Relaxed point defects in WMo2Te6 (Cm)

Each is one defect in a periodic cell, named by the atoms that it adds and removes. Nearby atoms may have rearranged, and its site needn't be the most stable one. Unless it was free, the lattice is the bulk crystal's, which may come from another functional.

One interstitial Mo atom (Mo13Te36W6, charge +2), relaxed in r2SCAN+rVV10:
55
Lattice="0 -10.6394 0 -9.215 -5.3197 -0.0016 4.0943 0 -14.2395" pbc="T T T"
W -2.045 -10.639 -14.231
Mo 1.03 -8.878 -14.23
Mo -2.055 -7.096 -14.236
W -5.114 -5.318 -14.239
Mo -2.041 -3.563 -14.232
Mo 1.021 -1.783 -14.231
Te -3.07 -12.416 -12.452
Te 0.002 -7.091 -12.457
Te 3.074 -5.319 -12.469
Te 3.078 -1.772 -12.454
Te 0.001 -10.645 -12.437
Te -3.071 -8.866 -12.445
Te 3.076 -8.872 -12.443
Te -3.073 -5.323 -12.439
Te 0.001 -3.55 -12.439
Te -5.188 -12.301 -9.087
Te -5.171 -8.952 -9.115
Te 1.128 -5.325 -9.112
Te 1.028 -8.848 -8.991
Te -2.065 -10.628 -8.938
Te -2.007 -7.122 -8.94
Te -5.171 -5.306 -8.945
Te -2.028 -3.508 -8.94
Te 1.043 -1.779 -8.915
Mo -4.309 -13.823 -7.156
Mo -1.014 -12.377 -7.156
W -4.166 -10.614 -7.159
W 1.993 -10.593 -7.154
Mo -7.109 -8.952 -7.157
Mo -0.968 -8.903 -7.155
Mo -4.307 -7.471 -7.156
Mo 2.035 -7.075 -7.157
W -0.604 -5.318 -7.157
Mo -3.087 -5.331 -7.149
Te -2.069 -10.633 -5.372
Te -2.007 -7.129 -5.365
Te -5.175 -5.311 -5.362
Te -2.027 -3.506 -5.369
Te 1.041 -1.784 -5.391
Te 1.028 -8.846 -5.316
Te -5.194 -12.303 -5.225
Te -5.172 -8.957 -5.198
Te 1.125 -5.331 -5.198
Te -7.161 -12.415 -1.769
Te -4.089 -10.641 -1.775
Te -7.161 -8.863 -1.784
Te -1.023 -8.869 -1.791
Te -4.089 -7.091 -1.778
Te -7.164 -5.319 -1.791
Te -1.023 -5.319 -1.791
Te -4.093 -3.545 -1.79
Te -1.02 -1.767 -1.784
Mo -9.207 -8.872 -0.004
Mo -0.006 -7.104 0
W -3.071 -5.315 -0.001

One interstitial Mo atom (Mo13Te36W6, charge +3, atomic moments summing to 2.6 μB), loosely relaxed in r2SCAN+rVV10:
55
Lattice="0 -10.6394 0 -9.215 -5.3197 -0.0016 4.0943 0 -14.2395" pbc="T T T"
Te -3.076 -8.851 -12.811
Te 3.067 -8.856 -12.571
Te 0.002 -3.526 -12.57
Te -3.065 -12.4 -12.518
Te -0.003 -10.631 -12.505
Te -0.01 -7.063 -12.523
Te -3.063 -5.303 -12.517
Te 3.061 -5.298 -12.512
Te 3.059 -1.755 -12.512
Mo -2.954 -8.833 -10.18
Te -5.132 -12.447 -8.824
Te -2.003 -10.818 -8.75
Te -5.234 -8.9 -8.79
Te 1.033 -8.883 -8.844
Te -5.129 -5.324 -8.83
Te 1.032 -5.312 -8.802
Te -2.04 -3.55 -8.815
Te 1.031 -1.794 -8.819
Te -1.971 -6.928 -8.729
Mo -1.02 -8.887 -7.063
Mo -7.184 -12.439 -7.027
W -4.128 -10.689 -7.02
Mo -7.206 -8.876 -6.98
Mo -4.111 -7.108 -7.041
W -7.18 -5.343 -7.029
W -0.981 -5.246 -6.964
Mo -4.084 -3.577 -7.018
Mo -0.982 -1.863 -6.972
Te -2.048 -10.657 -5.261
Te 0.996 -8.889 -5.254
Te -2.039 -7.096 -5.268
Te -5.13 -12.441 -5.237
Te -5.114 -8.882 -5.238
Te -5.124 -5.348 -5.248
Te 1.049 -5.337 -5.186
Te -2.068 -3.55 -5.165
Te 1.045 -1.771 -5.184
Te -7.179 -12.419 -1.908
Te -4.068 -10.622 -1.922
Te -4.07 -7.067 -1.91
Te -7.171 -5.277 -1.915
Te -1.035 -5.323 -1.91
Te -1.038 -1.731 -1.907
Te -7.166 -8.857 -1.842
Te -1.025 -8.852 -1.815
Te -4.092 -3.523 -1.825
Mo -6.193 -14.175 -0.093
Mo -3.051 -12.346 -0.094
W -6.076 -10.736 -0.139
Mo -3.138 -8.857 -0.09
Mo -6.094 -6.984 -0.141
Mo 0.02 -7.035 -0.086
W -9.182 -5.359 -0.092
W -3.045 -5.347 -0.095
Mo -0.122 -3.533 -0.131

One interstitial Mo atom (Mo13Te36W6, charge +1, atomic moments summing to 0.9 μB), relaxed in r2SCAN+rVV10:
55
Lattice="0 -10.6394 0 -9.215 -5.3197 -0.0016 4.0943 0 -14.2395" pbc="T T T"
W -2.043 -10.638 -14.237
Mo 1.031 -8.878 -14.237
Mo -2.042 -3.563 -14.237
Mo 1.02 -1.782 -14.237
Te -3.069 -12.415 -12.455
Te 0.002 -7.092 -12.46
Te 3.075 -5.321 -12.471
Te 3.078 -1.772 -12.459
Te 0.001 -10.644 -12.441
Te -3.07 -8.866 -12.448
Te 3.076 -8.874 -12.447
Te -3.074 -5.323 -12.444
Te 0.002 -3.549 -12.443
Te -5.177 -12.314 -9.091
Te -5.175 -8.958 -9.11
Te 1.14 -5.314 -9.1
Te 1.036 -8.83 -8.967
Te -2.076 -10.626 -8.924
Te -2.004 -7.118 -8.935
Te -5.18 -5.318 -8.925
Te -2.026 -3.511 -8.923
Te 1.032 -1.777 -8.92
Mo -1.014 -12.375 -7.15
Mo -7.135 -12.348 -7.154
W -4.203 -10.633 -7.154
Mo -7.108 -8.947 -7.153
Mo -0.971 -8.894 -7.151
Mo -4.299 -7.489 -7.15
W -0.602 -5.324 -7.155
Mo -4.306 -13.833 -7.149
W 1.98 -10.601 -7.15
Mo -3.085 -5.344 -7.147
Te -2.081 -10.627 -5.376
Te -2.006 -7.125 -5.363
Te -5.183 -5.321 -5.372
Te -2.027 -3.51 -5.376
Te 1.032 -1.78 -5.375
Te 1.035 -8.831 -5.331
Te -5.184 -12.312 -5.211
Te -5.179 -8.964 -5.193
Te 1.135 -5.319 -5.204
Te -7.161 -12.415 -1.774
Te -4.089 -10.641 -1.781
Te -7.162 -8.863 -1.788
Te -1.023 -8.869 -1.797
Te -4.089 -7.091 -1.783
Te -7.165 -5.319 -1.797
Te -1.023 -5.32 -1.794
Te -4.093 -3.546 -1.794
Te -1.021 -1.769 -1.79
Mo -9.208 -8.872 -0.008
Mo -6.148 -7.095 -0.001
Mo -0.005 -7.105 -0.003
W -9.209 -5.319 -0.007
W -3.07 -5.315 -0.004

Te in place of one W atom (Mo12Te37W5, charge +2), relaxed in r2SCAN+rVV10:
54
Lattice="0 -10.6394 0 -9.215 -5.3197 -0.0016 4.0943 0 -14.2395" pbc="T T T"
W -2.089 -10.656 -14.234
Mo -5.125 -9.089 -14.204
Mo 1.025 -8.805 -14.191
Mo 4.027 -6.855 -14.215
W 1.084 -5.251 -14.237
Mo 0.973 -1.846 -14.19
Te 3.302 -10.593 -14.051
Te -3.071 -5.341 -12.708
Te -3.074 -12.477 -12.485
Te -3.038 -8.852 -12.459
Te -0.03 -10.638 -12.421
Te -0.015 -7.027 -12.429
Te 0.004 -3.563 -12.361
Te 3.033 -5.281 -12.269
Te 2.966 -8.508 -12.218
Te 2.996 -2.073 -12.213
Te -5.119 -12.408 -8.896
Te -2.065 -10.642 -8.927
Te -5.117 -8.868 -8.914
Te 1.014 -8.873 -8.919
Te -2.057 -7.085 -8.915
Te -5.123 -5.319 -8.933
Te 1.019 -5.324 -8.922
Te -2.058 -3.562 -8.931
Te 1.021 -1.771 -8.908
Mo -1.04 -12.418 -7.145
W -4.096 -10.636 -7.122
Mo -1.031 -8.89 -7.138
Mo -4.116 -7.094 -7.137
Mo 2.027 -7.101 -7.131
W -7.162 -5.32 -7.133
W -1.021 -5.321 -7.138
Mo -4.101 -3.569 -7.133
Mo 2.048 -3.566 -7.135
Te -2.051 -7.097 -5.364
Te -2.045 -3.55 -5.352
Te 1.019 -1.776 -5.356
Te -5.129 -12.415 -5.345
Te -2.048 -10.649 -5.331
Te -5.126 -8.864 -5.33
Te 1.016 -8.875 -5.339
Te -5.125 -5.324 -5.335
Te 1.018 -5.326 -5.336
Te -1.01 -8.628 -1.851
Te -6.983 -5.349 -1.887
Te -1.04 -5.279 -1.921
Te -4.023 -3.527 -1.883
Te -7.182 -12.446 -1.78
Te -7.155 -8.898 -1.813
Te -3.994 -7.07 -1.823
Te -1.002 -1.973 -1.808
Te -4.087 -10.631 -1.75
Mo -6.025 -7.155 -0.08
Mo -5.98 -3.538 -0.045

Te in place of one W atom (Mo12Te37W5, charge -2), relaxed in r2SCAN+rVV10:
54
Lattice="0 -10.6394 0 -9.215 -5.3197 -0.0016 4.0943 0 -14.2395" pbc="T T T"
W -2.011 -10.692 -14.237
Te 3.746 -10.058 -14.209
Mo -5.04 -9.021 -14.238
Mo 1.185 -8.802 -14.229
Mo -2.078 -7.196 -14.238
Mo 3.864 -7.156 -14.231
W 1.019 -5.205 -14.236
Mo 0.919 -2.012 -14.233
Te -3.115 -12.554 -12.562
Te 0.093 -10.687 -12.509
Te -0.022 -7.062 -12.507
Te -3.025 -8.967 -12.424
Te -2.982 -5.39 -12.429
Te 3.048 -5.309 -12.414
Te 3.034 -1.929 -12.448
Te 0.016 -3.595 -12.282
Te 2.86 -8.558 -12.016
Te -5.114 -12.377 -8.899
Te -2.055 -10.625 -8.913
Te -5.125 -8.857 -8.934
Te 0.988 -8.854 -8.902
Te -2.058 -7.081 -8.927
Te -5.137 -5.294 -8.933
Te 1.021 -5.31 -8.928
Te -2.061 -3.521 -8.939
Te 1.021 -1.755 -8.919
W -1.037 -5.293 -7.152
Mo -4.101 -14.172 -7.13
Mo -1.035 -12.408 -7.127
W -4.1 -10.613 -7.113
W 2.035 -10.624 -7.125
Mo -1.047 -8.854 -7.108
Mo -4.124 -7.076 -7.149
Mo 2.035 -7.087 -7.127
Mo 2.049 -3.541 -7.133
Te -2.081 -7.042 -5.367
Te -5.129 -12.393 -5.33
Te -2.056 -10.637 -5.319
Te 1.015 -8.852 -5.324
Te -5.125 -8.84 -5.325
Te -5.132 -5.301 -5.337
Te 1.008 -5.308 -5.341
Te -2.053 -3.534 -5.332
Te 1.019 -1.765 -5.333
Te -1.215 -8.596 -2.184
Te -4.069 -3.595 -1.953
Te -7.117 -8.965 -1.815
Te -7.078 -5.388 -1.806
Te -1.045 -5.316 -1.815
Te -7.212 -12.552 -1.669
Te -3.999 -10.683 -1.716
Te -4.108 -7.067 -1.72
Te -1.038 -1.904 -1.744
Mo -5.903 -3.68 -0.001

Te in place of one W atom (Mo12Te37W5, charge +1, atomic moments summing to 2.4 μB), relaxed in r2SCAN+rVV10:
54
Lattice="0 -10.6394 0 -9.215 -5.3197 -0.0016 4.0943 0 -14.2395" pbc="T T T"
Te 3.325 -10.586 -14.202
Te -3.081 -12.455 -12.494
Te 0.003 -10.639 -12.46
Te -3.045 -8.885 -12.459
Te -2.975 -5.351 -12.53
Te 0.014 -7.05 -12.424
Te 3.041 -5.284 -12.353
Te 0.028 -3.553 -12.376
Te 2.99 -8.571 -12.267
Te 3.028 -2.03 -12.281
Te -5.118 -12.403 -8.891
Te -2.055 -10.642 -8.911
Te -5.117 -8.87 -8.903
Te 1.013 -8.868 -8.907
Te -2.055 -7.091 -8.903
Te -5.127 -5.317 -8.919
Te 1.022 -5.322 -8.909
Te -2.055 -3.552 -8.918
Te 1.022 -1.77 -8.897
W -4.091 -10.636 -7.108
W 2.047 -10.636 -7.118
Mo -7.166 -8.882 -7.118
Mo -1.028 -8.884 -7.116
Mo -4.116 -7.092 -7.121
Mo 2.032 -7.1 -7.115
W -1.023 -5.319 -7.127
Mo -4.1 -3.562 -7.122
Mo -1.037 -1.78 -7.121
Te -5.125 -12.414 -5.332
Te -2.048 -10.646 -5.315
Te -5.123 -8.865 -5.318
Te 1.02 -8.87 -5.32
Te -2.055 -7.088 -5.35
Te -5.132 -5.318 -5.322
Te 1.017 -5.324 -5.323
Te -2.052 -3.552 -5.34
Te 1.023 -1.773 -5.337
Te -1.079 -8.607 -1.95
Te -1.05 -5.285 -1.893
Te -4.048 -3.541 -1.878
Te -1.04 -1.995 -1.928
Te -7.175 -12.447 -1.768
Te -4.081 -10.637 -1.782
Te -7.141 -8.885 -1.803
Te -4.062 -7.056 -1.827
Te -7.073 -5.344 -1.735
W -6.149 -10.653 -0.01
Mo -9.207 -9.01 -0.007
Mo -3.066 -8.8 -0.001
Mo -6.038 -7.153 -0.016
Mo -0.082 -6.931 -0.007
W -3.05 -5.268 -0.007
Mo -5.996 -3.555 -0.018
Mo -3.094 -1.848 0.001

Te in place of one W atom (Mo12Te37W5, charge -1, atomic moments summing to 0.9 μB), loosely relaxed in r2SCAN+rVV10:
54
Lattice="0 -10.6394 0 -9.215 -5.3197 -0.0016 4.0943 0 -14.2395" pbc="T T T"
W -2.039 -10.671 -14.237
Te 3.779 -10.069 -14.213
Mo 1.167 -8.835 -14.233
Mo -2.054 -7.167 -14.238
Mo 3.9 -7.148 -14.234
W 1.029 -5.218 -14.235
Mo 0.918 -1.965 -14.214
Te -3.1 -12.541 -12.546
Te 0.055 -10.679 -12.485
Te 0.001 -7.075 -12.503
Te -3.049 -8.936 -12.433
Te -2.962 -5.393 -12.438
Te 3.044 -5.321 -12.396
Te 3.016 -1.949 -12.407
Te 0.012 -3.596 -12.301
Te 2.862 -8.564 -12.047
Te -5.116 -12.384 -8.893
Te -2.059 -10.626 -8.916
Te -5.126 -8.861 -8.932
Te 0.992 -8.858 -8.902
Te -2.058 -7.082 -8.924
Te -5.137 -5.298 -8.933
Te 1.02 -5.314 -8.927
Te -2.064 -3.526 -8.934
Te 1.019 -1.757 -8.916
W -1.033 -5.295 -7.15
Mo -4.101 -14.183 -7.127
Mo -1.039 -12.407 -7.129
W -4.1 -10.615 -7.113
W 2.038 -10.627 -7.125
Mo -1.044 -8.862 -7.113
Mo -4.126 -7.081 -7.149
Mo 2.029 -7.089 -7.126
Mo 2.048 -3.546 -7.133
Te -2.078 -7.05 -5.374
Te -5.13 -12.397 -5.334
Te -2.056 -10.638 -5.321
Te 1.014 -8.857 -5.326
Te -5.128 -8.844 -5.326
Te -5.131 -5.309 -5.337
Te 1.009 -5.309 -5.34
Te -2.05 -3.534 -5.336
Te 1.016 -1.767 -5.338
Te -1.211 -8.6 -2.163
Te -4.043 -3.576 -1.931
Te -7.141 -8.938 -1.808
Te -7.047 -5.373 -1.833
Te -1.051 -5.336 -1.83
Te -7.196 -12.532 -1.699
Te -4.03 -10.686 -1.726
Te -4.09 -7.076 -1.729
Te -1.028 -1.911 -1.722
Mo -9.177 -9.036 -0.001
Mo -5.919 -3.646 -0.014

Te in place of one W atom (Mo12Te37W5, charge +3, atomic moments summing to 0.7 μB), relaxed in r2SCAN+rVV10:
54
Lattice="0 -10.6394 0 -9.215 -5.3197 -0.0016 4.0943 0 -14.2395" pbc="T T T"
Te 3.316 -10.585 -14.224
Te -3.095 -12.494 -12.511
Te -0.036 -10.645 -12.488
Te -3.06 -8.885 -12.454
Te -2.941 -5.37 -12.529
Te 0.035 -7.047 -12.427
Te 0.045 -3.554 -12.38
Te 2.991 -8.547 -12.324
Te 3.047 -5.275 -12.308
Te 3.04 -2.045 -12.336
Te -5.121 -12.404 -8.882
Te -2.056 -10.635 -8.891
Te -5.12 -8.856 -8.883
Te 1.016 -8.866 -8.89
Te -2.052 -7.082 -8.887
Te -5.122 -5.31 -8.9
Te 1.023 -5.315 -8.893
Te -2.053 -3.547 -8.896
Te 1.026 -1.763 -8.887
W -4.099 -10.637 -7.097
Mo -1.03 -8.875 -7.098
Mo -4.108 -7.084 -7.096
Mo 2.036 -7.099 -7.099
W -7.162 -5.316 -7.099
W -1.012 -5.317 -7.103
Mo -4.102 -3.554 -7.098
Mo 2.041 -3.553 -7.1
Mo -1.027 -1.775 -7.102
Te -5.125 -12.409 -5.314
Te -2.048 -10.641 -5.306
Te -5.123 -8.864 -5.308
Te 1.024 -8.867 -5.308
Te -2.046 -7.087 -5.332
Te -5.128 -5.312 -5.304
Te 1.028 -5.323 -5.306
Te -2.044 -3.542 -5.33
Te 1.029 -1.766 -5.317
Te -1.051 -5.277 -1.978
Te -1.085 -8.586 -1.944
Te -4.039 -3.544 -1.9
Te -1.036 -2.006 -1.914
Te -7.19 -12.488 -1.786
Te -4.122 -10.64 -1.79
Te -7.149 -8.881 -1.841
Te -4.051 -7.056 -1.848
Te -7.07 -5.367 -1.736
W -6.228 -10.65 -0.029
Mo -3.083 -8.804 -0.018
Mo -6.021 -7.188 -0.03
Mo -0.088 -6.845 -0.031
W -3.011 -5.264 -0.022
Mo 0.003 -3.77 -0.03
Mo -5.972 -3.573 -0.035
Mo -3.105 -1.85 -0.019

Te in place of one Mo atom (Mo11Te37W6, charge +2), relaxed in r2SCAN+rVV10:
54
Lattice="0 -10.6394 0 -9.215 -5.3197 -0.0016 4.0943 0 -14.2395" pbc="T T T"
Mo 0.959 -8.935 -14.199
W 1.016 -5.25 -14.202
Mo 4.044 -3.315 -14.222
W 4.082 -0.241 -14.212
Te 3.286 -7.049 -14.062
Te -3.082 -12.42 -12.748
Te -3.063 -8.918 -12.486
Te -3.039 -5.298 -12.484
Te 0.003 -10.648 -12.363
Te -0.021 -7.077 -12.422
Te -0.02 -3.481 -12.425
Te 3.025 -1.744 -12.277
Te 3.004 -9.173 -12.246
Te 2.969 -4.963 -12.236
Te -5.124 -12.414 -8.914
Te -2.063 -10.656 -8.917
Te -5.122 -8.869 -8.898
Te 1.019 -8.871 -8.911
Te -2.063 -7.098 -8.91
Te -5.12 -5.327 -8.904
Te 1.013 -5.329 -8.907
Te -2.062 -3.546 -8.919
Te 1.019 -1.78 -8.903
W -4.108 -10.653 -7.12
Mo -1.029 -8.879 -7.133
Mo -4.107 -7.104 -7.113
Mo 2.04 -7.106 -7.12
W -1.035 -5.333 -7.13
Mo -4.106 -3.557 -7.127
Mo 2.039 -3.561 -7.119
Mo -1.033 -1.788 -7.129
W 2.042 -0.009 -7.124
Te -5.127 -12.421 -5.334
Te -2.049 -10.647 -5.345
Te -5.131 -8.873 -5.324
Te 1.016 -8.875 -5.332
Te -2.047 -7.102 -5.331
Te -5.13 -5.322 -5.325
Te 1.012 -5.33 -5.331
Te -2.055 -3.557 -5.345
Te 1.017 -1.779 -5.335
Te -6.981 -12.435 -1.882
Te -4.029 -10.614 -1.898
Te -1.002 -5.083 -1.851
Te -1.048 -1.742 -1.929
Te -1.002 -9.078 -1.798
Te -7.174 -8.887 -1.79
Te -4.076 -7.072 -1.765
Te -7.158 -5.348 -1.813
Te -3.985 -3.527 -1.847
W -5.973 -10.606 -0.053
Mo -6.002 -3.599 -0.101
Mo -3.03 -12.347 -0.004
Mo -6.165 -7.11 -0.003

Te in place of one Mo atom (Mo11Te37W6, charge +4), relaxed in r2SCAN+rVV10:
54
Lattice="0 -10.6394 0 -9.215 -5.3197 -0.0016 4.0943 0 -14.2395" pbc="T T T"
Te 3.28 -7.048 -14.21
Te -2.958 -12.465 -12.595
Te -3.093 -8.94 -12.499
Te -0.028 -7.086 -12.466
Te -3.053 -5.339 -12.453
Te 0.046 -10.635 -12.365
Te 0.037 -3.5 -12.387
Te 3.05 -9.151 -12.34
Te 2.981 -4.991 -12.332
Te 3.036 -1.732 -12.286
Te -5.125 -12.405 -8.906
Te -2.056 -10.642 -8.904
Te -5.122 -8.863 -8.892
Te 1.028 -8.86 -8.899
Te -2.058 -7.095 -8.896
Te -5.12 -5.316 -8.889
Te 1.019 -5.32 -8.894
Te -2.053 -3.536 -8.896
Te 1.022 -1.77 -8.893
Mo -4.101 -14.176 -7.11
Mo -1.029 -12.408 -7.114
W -4.105 -10.652 -7.109
Mo -1.014 -8.87 -7.11
Mo -4.107 -7.097 -7.105
Mo 2.041 -7.094 -7.103
W -1.034 -5.336 -7.112
Mo 2.043 -3.548 -7.103
W 2.035 -0.01 -7.107
Te -5.134 -12.406 -5.32
Te -2.05 -10.635 -5.335
Te -5.127 -8.866 -5.318
Te 1.028 -8.858 -5.318
Te -2.051 -7.095 -5.318
Te -5.128 -5.315 -5.321
Te 1.017 -5.318 -5.318
Te -2.048 -3.546 -5.34
Te 1.017 -1.773 -5.315
Te -1.061 -1.73 -1.977
Te -4.036 -10.625 -1.901
Te -1.015 -9.113 -1.877
Te -1.083 -5.035 -1.913
Te -4.041 -3.51 -1.874
Te -7.185 -8.934 -1.781
Te -4.114 -7.083 -1.791
Te -7.146 -5.341 -1.826
Te -7.046 -12.463 -1.708
Mo -3.031 -12.364 -0.014
W -5.958 -10.638 -0.027
Mo -3.114 -8.937 -0.008
Mo -6.212 -7.11 -0.018
W -3.11 -5.245 -0.01
Mo -5.974 -3.665 -0.029
Mo -0.085 -3.289 -0.02
W -0.005 -0.245 -0.013

Te in place of one Mo atom (Mo11Te37W6, charge -2), relaxed in r2SCAN+rVV10:
54
Lattice="0 -10.6394 0 -9.215 -5.3197 -0.0016 4.0943 0 -14.2395" pbc="T T T"
Mo 1 -12.306 -14.234
Mo 0.904 -9.109 -14.23
Mo -2.014 -7.149 -14.235
Te 3.719 -6.512 -14.207
W -5.033 -5.477 -14.237
W 1.195 -5.235 -14.229
Mo -2.08 -3.663 -14.238
Mo 3.857 -3.614 -14.23
Te -3.123 -9.018 -12.563
Te 3.033 -9.023 -12.462
Te 0.104 -7.123 -12.516
Te -0.031 -3.526 -12.499
Te -2.984 -12.477 -12.445
Te -3.025 -5.428 -12.42
Te 3.041 -1.764 -12.417
Te 0.012 -10.69 -12.276
Te 2.869 -5.005 -12.002
Te -5.134 -12.384 -8.928
Te -2.062 -10.614 -8.937
Te 1.021 -8.851 -8.93
Te -5.111 -8.83 -8.907
Te -2.05 -7.078 -8.908
Te -5.128 -5.311 -8.931
Te 0.989 -5.308 -8.9
Te -2.06 -3.539 -8.938
Te 1.026 -1.763 -8.92
Mo -4.115 -14.171 -7.151
Mo -1.043 -12.396 -7.153
W -4.103 -10.616 -7.131
W 2.044 -10.624 -7.134
Mo -1.024 -8.864 -7.128
Mo -4.102 -7.075 -7.112
Mo 2.03 -7.086 -7.126
W -1.049 -5.299 -7.111
Mo 2.047 -3.544 -7.127
Te -2.082 -3.5 -5.363
Te -5.129 -12.392 -5.345
Te -2.054 -10.627 -5.337
Te 1.018 -8.861 -5.323
Te -5.127 -8.85 -5.321
Te -2.05 -7.087 -5.326
Te -5.128 -5.293 -5.33
Te 1.013 -5.306 -5.328
Te 1.012 -1.761 -5.348
Te -1.202 -5.045 -2.196
Te -4.07 -10.688 -1.957
Te -7.082 -12.474 -1.793
Te -7.118 -5.429 -1.818
Te -1.051 -1.771 -1.81
Te -7.219 -9.012 -1.666
Te -1.041 -8.997 -1.724
Te -3.985 -7.12 -1.705
Te -4.116 -3.53 -1.729
W -5.895 -10.763 -0.002

Te in place of one Mo atom (Mo11Te37W6, charge +1, atomic moments summing to 0.7 μB), relaxed in r2SCAN+rVV10:
54
Lattice="0 -10.6394 0 -9.215 -5.3197 -0.0016 4.0943 0 -14.2395" pbc="T T T"
Mo 0.963 -8.936 -14.216
W 1.04 -5.253 -14.222
Mo 4.044 -3.379 -14.228
W 4.084 -0.18 -14.226
Te 3.298 -7.042 -14.128
Te -3.078 -12.408 -12.684
Te -3.062 -8.899 -12.479
Te -3.042 -5.324 -12.481
Te 0.01 -10.642 -12.357
Te 0.009 -7.075 -12.429
Te -0.018 -3.494 -12.447
Te 3.007 -9.152 -12.27
Te 3.023 -1.752 -12.333
Te 2.983 -4.994 -12.244
Te -5.124 -12.413 -8.912
Te -2.059 -10.653 -8.918
Te -5.117 -8.865 -8.9
Te 1.02 -8.871 -8.908
Te -2.054 -7.098 -8.906
Te -5.118 -5.33 -8.905
Te 1.013 -5.326 -8.905
Te -2.057 -3.547 -8.92
Te 1.022 -1.778 -8.902
W -4.102 -10.648 -7.121
Mo -1.026 -8.882 -7.126
Mo -4.1 -7.101 -7.109
Mo 2.039 -7.105 -7.118
W -1.033 -5.328 -7.124
Mo -4.102 -3.557 -7.126
Mo 2.045 -3.561 -7.117
Mo -1.033 -1.786 -7.127
W 2.047 -0.007 -7.121
Te -5.125 -12.419 -5.336
Te -2.05 -10.648 -5.34
Te -5.125 -8.872 -5.322
Te 1.02 -8.876 -5.327
Te -2.042 -7.101 -5.328
Te -5.124 -5.321 -5.323
Te 1.016 -5.328 -5.328
Te -2.055 -3.552 -5.341
Te 1.02 -1.779 -5.334
Te -4.049 -10.624 -1.9
Te -1.035 -9.091 -1.853
Te -1.032 -5.072 -1.903
Te -1.056 -1.754 -1.888
Te -7.022 -12.424 -1.827
Te -7.164 -8.886 -1.772
Te -4.062 -7.075 -1.781
Te -7.153 -5.356 -1.794
Te -4.033 -3.523 -1.815
Mo -6.051 -3.577 -0.065
Mo -3.058 -12.344 -0.004
W -5.978 -10.616 -0.027
Mo -6.121 -7.12 -0.003

Te in place of one Mo atom (Mo11Te37W6, charge -1, atomic moments summing to 0.8 μB), loosely relaxed in r2SCAN+rVV10:
54
Lattice="0 -10.6394 0 -9.215 -5.3197 -0.0016 4.0943 0 -14.2395" pbc="T T T"
Mo 0.997 -12.315 -14.234
Mo 0.902 -9.087 -14.202
Mo -2.026 -7.137 -14.237
Te 3.737 -6.485 -14.212
Mo 3.882 -3.609 -14.235
Te -3.11 -9.012 -12.561
Te -2.985 -12.503 -12.483
Te 0.083 -7.116 -12.496
Te -0.016 -3.531 -12.494
Te 3.011 -9.051 -12.425
Te -3.034 -5.416 -12.424
Te 3.033 -1.769 -12.402
Te -0.011 -10.703 -12.279
Te 2.86 -5.001 -12.022
Te -5.135 -12.384 -8.925
Te -2.065 -10.618 -8.931
Te 1.022 -8.852 -8.929
Te -5.115 -8.835 -8.899
Te -2.055 -7.077 -8.909
Te -5.127 -5.312 -8.929
Te 0.99 -5.308 -8.897
Te -2.061 -3.535 -8.936
Te 1.025 -1.764 -8.915
Mo -4.117 -14.172 -7.149
Mo -1.04 -12.395 -7.149
W -4.102 -10.621 -7.125
W 2.045 -10.625 -7.133
Mo -1.025 -8.863 -7.132
Mo -4.105 -7.074 -7.11
Mo 2.03 -7.087 -7.124
W -1.048 -5.301 -7.115
Mo 2.041 -3.545 -7.122
Te -2.081 -3.502 -5.368
Te -5.129 -12.395 -5.344
Te -2.048 -10.623 -5.339
Te -5.129 -8.851 -5.321
Te 1.016 -8.861 -5.327
Te -2.05 -7.088 -5.33
Te -5.129 -5.294 -5.328
Te 1.01 -5.309 -5.328
Te 1.013 -1.759 -5.345
Te -1.201 -5.042 -2.194
Te -4.039 -10.672 -1.952
Te -7.058 -12.467 -1.82
Te -7.128 -5.419 -1.82
Te -1.063 -1.793 -1.819
Te -7.201 -8.998 -1.694
Te -1.016 -9.006 -1.672
Te -3.995 -7.131 -1.706
Te -4.108 -3.527 -1.744
W -5.903 -10.745 -0.026
W -9.147 -5.501 -0.004
W -2.913 -5.245 -0.001
Mo -6.15 -3.656 -0.001

W in place of one Te atom (Mo12Te35W7, charge -2), relaxed in r2SCAN+rVV10:
54
Lattice="0 -10.6394 0 -9.215 -5.3197 -0.0016 4.0943 0 -14.2395" pbc="T T T"
Mo 1 -12.412 -14.237
W -2.047 -10.653 -14.232
W 4.087 -10.626 -14.233
Mo 1.024 -8.897 -14.236
Mo -2.066 -7.101 -14.232
Mo 4.079 -7.115 -14.23
W 1.032 -5.324 -14.225
Mo -2.062 -3.555 -14.226
Mo 4.087 -3.577 -14.232
Te -0.007 -7.104 -12.452
Te 3.068 -1.774 -12.455
Te -3.097 -12.418 -12.425
Te -0.01 -10.643 -12.43
Te -3.077 -8.875 -12.437
Te 3.062 -8.869 -12.409
Te -3.087 -5.328 -12.436
Te 3.068 -5.348 -12.412
Te -0.005 -3.548 -12.441
Te 1.115 -8.758 -9.058
Te -2.065 -10.679 -8.982
Te -5.127 -8.904 -8.997
Te -2.004 -7.032 -8.956
Te 1.033 -5.257 -8.983
Te -5.07 -5.179 -9.042
Te -1.987 -3.511 -9.007
Te 1.06 -1.725 -8.99
W -5.434 -12.979 -8.339
W -4.178 -10.78 -7.296
W 2.071 -10.576 -7.243
Mo -0.971 -8.835 -7.21
Mo -4.077 -7.049 -7.211
Mo 2.027 -3.513 -7.187
Mo -0.967 -1.814 -7.183
Mo 1.871 -6.915 -7.06
W -0.986 -5.24 -7.13
Mo -3.803 -3.592 -7.059
Te -2.086 -10.632 -5.482
Te -5.073 -8.895 -5.472
Te -5.148 -12.472 -5.414
Te 1.014 -8.858 -5.364
Te -2.036 -7.084 -5.425
Te -5.097 -5.313 -5.388
Te 1.086 -1.689 -5.413
Te 1.005 -5.166 -5.242
Te -1.888 -3.497 -5.218
Te -7.175 -12.42 -1.781
Te -4.108 -10.648 -1.805
Te -7.167 -8.872 -1.781
Te -1.034 -8.87 -1.802
Te -4.099 -7.096 -1.775
Te -7.174 -5.32 -1.788
Te -1.034 -5.34 -1.786
Te -4.105 -3.555 -1.782
Te -1.027 -1.769 -1.77
